Relaxed structures from a DFT study of an adatom of Ru on free-standing monolayer 2H-WS2

They can include metastable forms and reference structures, such as a clean host or a free molecule. Learned potentials proposed many of the starting structures, and made any amorphous part.

A slab (RuS72W36, charge -2), relaxed in r2SCAN+rVV10:
109
Lattice="19.0199 0 0 -9.5099 16.4717 0 0 0 19" pbc="T T F"
S -0.013 1.838 7.408
S 3.167 1.826 7.377
S 6.34 1.828 7.373
S 9.511 1.828 7.373
S 12.684 1.826 7.378
S 15.864 1.838 7.409
S -1.585 4.56 7.408
S 1.579 4.571 7.392
S 4.747 4.573 7.38
S 7.925 4.574 7.376
S 11.103 4.573 7.38
S 14.271 4.571 7.392
S -3.165 7.319 7.377
S -0.005 7.32 7.377
S 3.165 7.314 7.38
S 6.338 7.319 7.378
S 9.512 7.319 7.378
S 12.685 7.314 7.38
S -4.753 10.066 7.373
S -1.585 10.066 7.372
S 1.583 10.066 7.373
S 4.754 10.066 7.377
S 7.925 10.068 7.378
S 11.096 10.066 7.377
S -6.338 12.812 7.373
S -3.169 12.812 7.371
S -0.001 12.812 7.371
S 3.169 12.812 7.373
S 6.343 12.818 7.38
S 9.508 12.818 7.38
S -7.923 15.561 7.377
S -4.754 15.556 7.372
S -1.585 15.555 7.371
S 1.585 15.556 7.373
S 4.754 15.561 7.378
S 7.925 15.563 7.392
W 4.757 2.739 8.938
W 7.925 2.741 8.936
W 11.093 2.739 8.938
W 3.166 5.488 8.947
W 6.339 5.487 8.939
W 9.512 5.487 8.939
W 12.684 5.488 8.947
W -4.751 8.24 8.938
W -1.585 8.243 8.942
W 1.581 8.24 8.938
W 4.752 8.235 8.939
W 7.925 8.235 8.938
W 11.098 8.235 8.939
W -6.337 10.982 8.936
W -3.168 10.984 8.935
W -0.001 10.984 8.935
W 3.167 10.982 8.936
W 6.338 10.983 8.939
W 9.512 10.983 8.939
W -7.919 13.727 8.938
W -4.751 13.726 8.935
W -1.585 13.726 8.934
W 1.582 13.726 8.935
W 4.749 13.727 8.938
W 7.925 13.731 8.947
W -6.333 16.468 8.942
W -3.168 16.468 8.935
W -0.002 16.468 8.935
W 3.164 16.468 8.942
W -1.584 2.746 8.951
W 1.592 2.736 8.954
W 14.259 2.736 8.955
W -3.165 5.5 8.955
W -0.004 5.501 8.954
W -9.499 16.47 8.955
W 6.33 16.47 8.955
S 3.182 1.824 10.509
S 6.343 1.825 10.499
S 9.507 1.825 10.499
S 12.669 1.824 10.51
S 1.577 4.571 10.515
S 4.754 4.571 10.502
S 7.925 4.572 10.499
S 11.096 4.571 10.502
S 14.272 4.571 10.516
S -3.171 7.333 10.509
S 0.001 7.333 10.509
S 3.166 7.321 10.502
S 6.339 7.319 10.499
S 9.512 7.319 10.499
S 12.684 7.322 10.502
S -4.752 10.07 10.499
S -1.585 10.072 10.5
S 1.583 10.07 10.499
S 4.752 10.067 10.499
S 7.925 10.067 10.499
S 11.098 10.067 10.499
S -6.335 12.811 10.499
S -3.168 12.812 10.498
S -0.002 12.812 10.498
S 3.165 12.81 10.499
S 6.337 12.813 10.502
S 9.513 12.813 10.502
S -7.914 15.549 10.509
S 4.745 15.549 10.51
S -4.749 15.553 10.5
S -1.585 15.554 10.498
S 1.579 15.553 10.5
S 7.925 15.564 10.516
S 0.082 1.783 10.626
S 15.77 1.783 10.626
S -1.584 4.669 10.626
Ru -1.584 2.746 11.629

A slab (RuS72W36, charge +1, net moment 3 μB), relaxed in HSE06:
109
Lattice="18.9535 0 0 -9.4768 16.4142 0 0 0 19" pbc="T T F"
S 0 1.827 7.241
S 3.161 1.825 7.221
S 6.317 1.825 7.214
S 9.477 1.825 7.209
S 12.636 1.825 7.214
S 15.793 1.825 7.221
S -1.581 4.56 7.22
S 1.581 4.56 7.22
S 4.739 4.558 7.214
S 7.898 4.56 7.209
S 11.056 4.56 7.209
S 14.215 4.558 7.214
S -3.159 7.295 7.211
S 0 7.293 7.213
S 3.16 7.295 7.21
S 6.319 7.294 7.209
S 9.477 7.295 7.209
S 12.635 7.295 7.21
S -4.738 10.03 7.21
S -1.579 10.03 7.209
S 1.58 10.03 7.209
S 4.739 10.03 7.21
S 7.899 10.03 7.214
S 11.055 10.031 7.214
S -6.318 12.764 7.22
S -3.16 12.767 7.212
S 0 12.767 7.209
S 3.16 12.767 7.212
S 6.318 12.764 7.219
S 9.477 12.764 7.221
S -7.894 15.501 7.24
S -4.736 15.503 7.219
S -1.579 15.503 7.21
S 1.579 15.503 7.209
S 4.736 15.503 7.218
S 7.895 15.501 7.239
W 0 0 8.784
W 3.174 0.009 8.787
W 6.324 0.001 8.773
W 9.477 0.001 8.768
W 12.63 0.001 8.772
W 15.78 0.009 8.786
W 1.595 2.744 8.787
W 4.743 2.738 8.778
W 7.899 2.737 8.769
W 11.055 2.737 8.769
W 14.211 2.738 8.778
W 17.359 2.744 8.788
W -3.162 5.476 8.773
W 0 5.474 8.777
W 3.163 5.476 8.773
W 6.32 5.472 8.77
W 9.477 5.471 8.768
W 12.634 5.472 8.77
W -4.739 8.206 8.769
W -1.58 8.208 8.769
W 1.58 8.208 8.769
W 4.739 8.206 8.768
W 7.898 8.205 8.769
W 11.056 8.205 8.77
W -6.316 10.937 8.773
W -3.158 10.941 8.769
W 0 10.943 8.767
W 3.159 10.941 8.769
W 6.316 10.937 8.772
W 9.477 10.938 8.778
W -4.736 13.677 8.777
W -1.578 13.678 8.769
W 1.578 13.678 8.768
W 4.736 13.677 8.776
W 7.898 13.661 8.786
W 11.056 13.661 8.787
S 3.172 1.831 10.344
S 6.327 1.825 10.332
S 9.477 1.824 10.328
S 12.627 1.825 10.332
S 15.782 1.83 10.344
S 0.001 1.871 10.343
S -1.587 4.577 10.337
S 1.587 4.577 10.337
S 4.744 4.566 10.332
S 7.9 4.561 10.328
S 11.054 4.56 10.328
S 14.21 4.566 10.332
S -3.16 7.3 10.33
S 0 7.302 10.33
S 3.161 7.3 10.329
S 6.319 7.295 10.328
S 9.477 7.293 10.328
S 12.635 7.295 10.328
S -4.734 10.027 10.329
S -1.578 10.032 10.327
S 1.579 10.032 10.327
S 4.735 10.027 10.329
S 7.895 10.023 10.332
S 11.059 10.023 10.332
S -6.306 12.751 10.337
S -3.153 12.763 10.33
S 0 12.765 10.327
S 3.154 12.763 10.329
S 6.306 12.751 10.336
S 9.477 12.752 10.344
S -7.856 15.479 10.342
S -4.719 15.5 10.337
S -1.574 15.501 10.329
S 1.574 15.501 10.328
S 4.719 15.5 10.336
S 7.855 15.478 10.341
Ru 9.475 16.411 11.791

A slab (RuS72W36, net moment 2 μB), relaxed in HSE06:
109
Lattice="18.9535 0 0 -9.4768 16.4142 0 0 0 19" pbc="T T F"
S 3.157 1.822 7.327
S 6.314 1.825 7.307
S 9.478 1.824 7.299
S 12.641 1.825 7.308
S 15.799 1.822 7.329
S -1.576 4.547 7.322
S 1.577 4.549 7.32
S 4.738 4.555 7.306
S 7.898 4.559 7.298
S 11.058 4.559 7.299
S 14.217 4.554 7.309
S -3.158 7.293 7.301
S 0 7.288 7.305
S 3.158 7.294 7.299
S 6.319 7.295 7.298
S 9.478 7.296 7.299
S 12.636 7.295 7.3
S -4.739 10.033 7.301
S -1.58 10.03 7.299
S 1.58 10.031 7.298
S 4.74 10.033 7.299
S 7.902 10.034 7.307
S 11.054 10.034 7.308
S -6.326 12.775 7.321
S -3.165 12.77 7.306
S 0 12.767 7.298
S 3.165 12.77 7.305
S 6.326 12.774 7.32
S 9.478 12.77 7.328
S -4.749 15.505 7.321
S -1.581 15.502 7.3
S 1.582 15.503 7.3
S 4.75 15.506 7.32
S 0.001 1.786 7.385
S -7.93 15.522 7.386
S 7.931 15.521 7.384
W 3.172 0.016 8.898
W 6.324 0.001 8.864
W 9.477 0 8.857
W 12.631 0 8.865
W 15.783 0.016 8.898
W 1.601 2.739 8.897
W 4.743 2.738 8.875
W 7.9 2.737 8.859
W 11.055 2.737 8.859
W 14.212 2.738 8.877
W 17.355 2.737 8.899
W -3.161 5.475 8.866
W 0.001 5.472 8.875
W 3.163 5.476 8.864
W 6.32 5.472 8.858
W 9.478 5.471 8.856
W 12.635 5.472 8.86
W -4.738 8.207 8.858
W -1.579 8.208 8.859
W 1.58 8.208 8.858
W 4.739 8.207 8.856
W 7.898 8.205 8.859
W 11.057 8.205 8.86
W -6.315 10.938 8.866
W -3.158 10.942 8.859
W 0 10.943 8.856
W 3.158 10.942 8.857
W 6.316 10.937 8.864
W 9.477 10.938 8.876
W -4.738 13.678 8.875
W -1.578 13.678 8.858
W 1.579 13.678 8.858
W 4.738 13.678 8.874
W 7.906 13.659 8.897
W 11.049 13.661 8.899
W 0.001 0 8.974
S 6.329 1.825 10.424
S 9.477 1.823 10.416
S 12.625 1.825 10.425
S -1.59 4.581 10.436
S 1.592 4.582 10.434
S 4.746 4.569 10.423
S 7.9 4.561 10.416
S 11.054 4.561 10.416
S 14.209 4.568 10.425
S -3.16 7.302 10.419
S 0.001 7.304 10.421
S 3.161 7.302 10.417
S 6.318 7.295 10.415
S 9.477 7.292 10.416
S 12.637 7.295 10.417
S -4.733 10.026 10.419
S -1.577 10.032 10.416
S 1.579 10.032 10.415
S 4.734 10.026 10.417
S 7.893 10.02 10.424
S 11.061 10.021 10.425
S -6.305 12.746 10.436
S 6.305 12.745 10.434
S -3.151 12.763 10.421
S 0 12.765 10.415
S 3.152 12.762 10.42
S -4.713 15.502 10.435
S -1.573 15.501 10.418
S 1.573 15.5 10.418
S 4.714 15.501 10.435
S 3.177 1.834 10.455
S 15.778 1.833 10.456
S 0.003 1.941 10.523
S 9.477 12.747 10.456
S -7.794 15.444 10.526
S 7.797 15.443 10.521
Ru -0.001 0 11.702

A slab (RuS72W36, charge +1, net moment 3 μB), relaxed in rev-vdW-DF2:
109
Lattice="19.0394 0 0 -9.5197 16.4886 0 0 0 19" pbc="T T F"
S 0.001 1.833 7.298
S 3.176 1.833 7.272
S 6.346 1.833 7.265
S 9.52 1.833 7.259
S 12.695 1.834 7.264
S 15.865 1.834 7.271
S -1.588 4.582 7.273
S 1.587 4.581 7.274
S 4.76 4.578 7.265
S 7.933 4.58 7.258
S 11.106 4.58 7.258
S 14.279 4.579 7.264
S -3.175 7.329 7.261
S -0.001 7.326 7.265
S 3.173 7.328 7.261
S 6.346 7.327 7.259
S 9.519 7.327 7.258
S 12.691 7.328 7.259
S -4.761 10.076 7.261
S -1.588 10.077 7.26
S 1.586 10.077 7.26
S 4.759 10.075 7.261
S 7.934 10.075 7.265
S 11.103 10.076 7.265
S -6.347 12.823 7.273
S -3.176 12.826 7.265
S 0 12.825 7.26
S 3.176 12.826 7.264
S 6.346 12.823 7.273
S 9.52 12.82 7.271
S -7.932 15.572 7.298
S -4.759 15.573 7.274
S -1.586 15.573 7.261
S 1.587 15.574 7.26
S 4.76 15.574 7.273
S 7.934 15.572 7.297
W 6.354 0.002 8.842
W 9.521 0.002 8.836
W 12.687 0.002 8.841
W 7.936 2.75 8.836
W 4.765 2.75 8.848
W 11.105 2.75 8.836
W 14.276 2.751 8.847
W 0 5.5 8.848
W 3.178 5.501 8.842
W 6.349 5.496 8.836
W 9.519 5.495 8.834
W 12.69 5.497 8.836
W 15.86 5.502 8.841
W -1.589 8.246 8.838
W 1.587 8.246 8.838
W 4.76 8.243 8.836
W 7.933 8.24 8.836
W 11.104 8.241 8.836
W 14.277 8.244 8.836
W -3.174 10.991 8.838
W 0 10.993 8.836
W 3.173 10.992 8.837
W 6.344 10.985 8.841
W 9.518 10.986 8.847
W 12.693 10.985 8.841
W -4.758 13.739 8.848
W -1.585 13.741 8.838
W 1.586 13.742 8.837
W 4.758 13.74 8.847
W 0.001 0 8.857
W 3.188 0.013 8.86
W 15.853 0.013 8.858
W 1.606 2.754 8.859
W 17.434 2.755 8.858
W 7.937 13.721 8.858
W 11.102 13.72 8.858
S 3.189 1.84 10.435
S 6.358 1.834 10.418
S 9.521 1.833 10.412
S 12.684 1.835 10.417
S 15.852 1.841 10.434
S 0 1.891 10.44
S -1.597 4.6 10.424
S 1.596 4.6 10.424
S 4.767 4.587 10.418
S 7.936 4.581 10.412
S 11.104 4.581 10.412
S 14.272 4.588 10.417
S -3.177 7.335 10.415
S -0.001 7.336 10.416
S 3.175 7.334 10.415
S 6.347 7.327 10.412
S 9.519 7.324 10.412
S 12.691 7.327 10.412
S -4.757 10.071 10.415
S -1.586 10.078 10.413
S 1.585 10.078 10.413
S 4.755 10.071 10.414
S 7.929 10.065 10.417
S 11.108 10.065 10.417
S -6.335 12.806 10.424
S -3.167 12.821 10.417
S 0.001 12.824 10.413
S 3.167 12.821 10.416
S 6.334 12.806 10.423
S 9.519 12.807 10.434
S -7.882 15.541 10.44
S 7.882 15.542 10.439
S -4.737 15.571 10.424
S -1.579 15.572 10.415
S 1.582 15.573 10.414
S 4.74 15.572 10.423
Ru 19.036 -0.001 11.742

A slab (RuS72W36, net moment 2 μB), relaxed in rev-vdW-DF2:
109
Lattice="19.0394 0 0 -9.5197 16.4886 0 0 0 19" pbc="T T F"
S 3.172 1.831 7.327
S 6.342 1.833 7.313
S 9.52 1.832 7.306
S 12.698 1.833 7.313
S 15.868 1.831 7.327
S -1.583 4.57 7.325
S 1.584 4.569 7.325
S 4.759 4.576 7.314
S 7.933 4.58 7.305
S 11.107 4.58 7.305
S 14.281 4.576 7.313
S -3.172 7.327 7.306
S 0 7.321 7.312
S 3.172 7.326 7.307
S 6.347 7.328 7.305
S 9.52 7.329 7.305
S 12.693 7.328 7.305
S -4.761 10.078 7.306
S -1.587 10.076 7.306
S 1.587 10.076 7.306
S 4.76 10.078 7.307
S 7.936 10.079 7.313
S 11.103 10.079 7.312
S -6.353 12.832 7.324
S -3.179 12.828 7.312
S 0 12.825 7.306
S 3.18 12.828 7.312
S 6.354 12.832 7.325
S 9.52 12.826 7.327
S -4.77 15.576 7.325
S -1.588 15.573 7.307
S 1.589 15.573 7.307
S 4.771 15.575 7.325
S 0.001 1.799 7.379
S -7.961 15.589 7.378
S 7.961 15.589 7.378
W 3.182 0.02 8.916
W 6.352 0.001 8.888
W 9.52 0 8.881
W 12.688 0.001 8.887
W 15.858 0.02 8.916
W 1.609 2.745 8.916
W 4.764 2.75 8.899
W 7.935 2.749 8.883
W 11.105 2.749 8.882
W 17.432 2.746 8.915
W 14.277 2.75 8.898
W -3.177 5.501 8.887
W 0 5.495 8.898
W 3.177 5.5 8.888
W 6.348 5.497 8.883
W 9.52 5.496 8.88
W 12.691 5.497 8.882
W -4.76 8.245 8.88
W -1.587 8.245 8.882
W 1.587 8.245 8.883
W 4.76 8.244 8.881
W 7.933 8.242 8.882
W 11.106 8.242 8.882
W -6.345 10.987 8.887
W -3.173 10.992 8.882
W 0 10.993 8.881
W 3.173 10.992 8.883
W 6.345 10.987 8.887
W 9.52 10.988 8.898
W -4.76 13.741 8.897
W -1.586 13.74 8.883
W 1.586 13.741 8.883
W 4.761 13.741 8.897
W 7.946 13.723 8.915
W 11.094 13.723 8.915
W 0 -0.001 8.967
S 3.189 1.841 10.495
S 6.357 1.833 10.465
S 9.52 1.832 10.457
S 12.684 1.834 10.464
S 15.852 1.841 10.494
S -1.599 4.598 10.473
S 1.598 4.597 10.473
S 4.766 4.588 10.465
S 7.936 4.581 10.457
S 11.104 4.582 10.457
S 14.273 4.589 10.464
S -3.175 7.334 10.459
S 0 7.335 10.462
S 3.175 7.334 10.459
S 6.346 7.328 10.457
S 9.52 7.326 10.457
S 12.693 7.329 10.456
S -4.756 10.072 10.459
S -1.585 10.077 10.457
S 1.586 10.077 10.457
S 4.756 10.072 10.459
S 7.929 10.067 10.464
S 11.11 10.067 10.464
S -6.337 12.805 10.473
S -3.167 12.821 10.462
S 0 12.823 10.457
S 3.168 12.821 10.462
S 6.338 12.805 10.473
S 9.52 12.807 10.494
S -4.738 15.574 10.473
S -1.58 15.571 10.459
S 1.582 15.571 10.459
S 4.739 15.574 10.473
S 0 1.952 10.573
S -7.83 15.512 10.571
S 7.83 15.513 10.572
Ru 0.002 -0.001 11.695

A slab (RuS72W36, charge -1, net moment 1 μB), relaxed in rev-vdW-DF2:
109
Lattice="19.0394 0 0 -9.5197 16.4886 0 0 0 19" pbc="T T F"
S 6.345 1.834 7.34
S 9.52 1.834 7.335
S 12.695 1.833 7.34
S 4.76 4.579 7.343
S 7.934 4.585 7.338
S 11.107 4.584 7.339
S 14.281 4.578 7.344
S -3.172 7.324 7.34
S 0 7.316 7.345
S 3.172 7.325 7.34
S 6.348 7.334 7.341
S 9.52 7.337 7.342
S 12.692 7.333 7.341
S -4.759 10.077 7.339
S -1.586 10.071 7.337
S 1.585 10.071 7.337
S 4.759 10.078 7.339
S 7.938 10.091 7.349
S 11.101 10.091 7.349
S -3.173 12.823 7.338
S 0 12.819 7.334
S 3.173 12.822 7.338
S -4.758 15.57 7.342
S -1.585 15.57 7.333
S 1.585 15.569 7.333
S 4.758 15.569 7.343
S 0.001 1.791 7.404
S 3.176 1.835 7.35
S 15.864 1.834 7.352
S -1.582 4.564 7.353
S 1.583 4.566 7.352
S -6.347 12.833 7.35
S 6.347 12.832 7.35
S 9.52 12.844 7.366
S -7.945 15.59 7.387
S 7.944 15.59 7.387
W 3.195 0.013 8.929
W 15.844 0.01 8.932
W 1.61 2.737 8.936
W 4.766 2.749 8.923
W 7.935 2.75 8.911
W 11.105 2.75 8.912
W 14.274 2.748 8.924
W 17.432 2.736 8.938
W -3.174 5.496 8.918
W 0 5.488 8.927
W 3.174 5.497 8.917
W 6.348 5.5 8.915
W 9.52 5.501 8.913
W 12.692 5.5 8.915
W -4.758 8.245 8.914
W -1.586 8.241 8.915
W 1.586 8.241 8.915
W 4.758 8.245 8.914
W 7.933 8.251 8.918
W 11.107 8.251 8.918
W -6.34 10.994 8.919
W -3.169 10.99 8.913
W 0 10.989 8.911
W 3.169 10.99 8.913
W 6.34 10.993 8.919
W 9.52 11.005 8.932
W -7.922 13.747 8.946
W -4.752 13.739 8.921
W -1.584 13.737 8.91
W 1.583 13.737 8.91
W 4.751 13.738 8.921
W 7.92 13.747 8.947
W -3.165 16.486 8.912
W 0 16.487 8.908
W 3.165 16.486 8.912
W 9.518 16.458 8.969
S 3.189 1.831 10.514
S 6.356 1.831 10.49
S 9.52 1.831 10.485
S 12.684 1.83 10.491
S 15.851 1.831 10.515
S -1.596 4.583 10.5
S 1.597 4.583 10.5
S 4.765 4.585 10.492
S 7.935 4.582 10.487
S 11.105 4.582 10.487
S 14.275 4.584 10.493
S -3.173 7.329 10.491
S 0 7.327 10.493
S 3.173 7.33 10.491
S 6.346 7.332 10.489
S 9.52 7.332 10.49
S 12.694 7.332 10.49
S -4.753 10.074 10.491
S -1.585 10.074 10.489
S 1.584 10.074 10.489
S 4.753 10.074 10.491
S 7.93 10.081 10.497
S 11.11 10.082 10.497
S -6.329 12.815 10.502
S -3.164 12.821 10.49
S 0 12.821 10.486
S 3.163 12.82 10.49
S 6.329 12.814 10.503
S 9.519 12.84 10.517
S -4.737 15.572 10.497
S -1.581 15.57 10.485
S 1.58 15.569 10.485
S 4.736 15.571 10.499
S 0.003 1.925 10.621
S -7.814 15.533 10.609
S 7.814 15.531 10.611
Ru 9.518 16.444 11.667
